Relaxed structures from a DFT study of gaseous Ti(NMe2)2; name: bis(dimethylamido)titanium

They can include metastable forms and fragments. An ion may have rearranged or come apart. Learned potentials proposed many of the starting structures.

The neutral form of Ti(NMe2)2 (4 C, 12 H, 2 N and 1 Ti atoms, triplet), relaxed in ωB97X-D3(BJ):
19
pbc="F F F"
Ti -0.059 0.536 -0.736
C -0.049 -2.562 -0.327
N -0.105 -1.337 -1.081
C -0.236 -1.528 -2.51
H 0.053 -2.339 0.747
H -0.964 -3.174 -0.459
H 0.814 -3.193 -0.623
H 0.618 -2.081 -2.951
H -0.274 -0.546 -3.031
H -1.166 -2.064 -2.789
C 0.085 2.871 0.664
N 0.094 1.447 0.929
C 0.212 1.11 2.324
H -0.012 3.062 -0.428
H 1.019 3.374 0.986
H -0.765 3.393 1.148
H -0.628 1.516 2.922
H 0.213 0.015 2.447
H 1.151 1.5 2.768

The cation of Ti(NMe2)2 (4 C, 12 H, 2 N and 1 Ti atoms, charge +1, doublet), relaxed in ωB97X-D3(BJ):
19
pbc="F F F"
Ti -0.073 0.5 -0.689
C -0.038 -2.543 -0.267
N -0.101 -1.306 -1.025
C -0.228 -1.438 -2.47
H 0.053 -2.32 0.806
H -0.95 -3.145 -0.421
H 0.833 -3.147 -0.573
H 0.635 -1.955 -2.923
H -0.27 -0.424 -2.945
H -1.157 -1.955 -2.766
C 0.074 2.808 0.582
N 0.085 1.389 0.911
C 0.209 1.055 2.319
H -0.029 2.943 -0.526
H 1.011 3.314 0.868
H -0.779 3.34 1.038
H -0.63 1.476 2.899
H 0.204 -0.038 2.446
H 1.152 1.448 2.735

The anion of Ti(NMe2)2 (4 C, 12 H, 2 N and 1 Ti atoms, charge -1, doublet), relaxed in ωB97X-D3(BJ):
19
pbc="F F F"
Ti -0.311 -1.044 -0.017
C -2.045 -0.56 2.293
N -1.111 0.066 1.386
C -0.922 1.458 1.686
H -2.174 -1.629 2.043
H -3.055 -0.092 2.252
H -1.706 -0.512 3.353
H -0.525 1.623 2.715
H -1.869 2.042 1.615
H -0.205 1.911 0.982
C 1.582 0.768 -1.645
N 0.979 -0.512 -1.395
C 1.431 -1.514 -2.332
H 2.693 0.738 -1.565
H 1.347 1.158 -2.662
H 1.221 1.513 -0.917
H 2.533 -1.674 -2.285
H 0.955 -2.489 -2.121
H 1.184 -1.253 -3.386
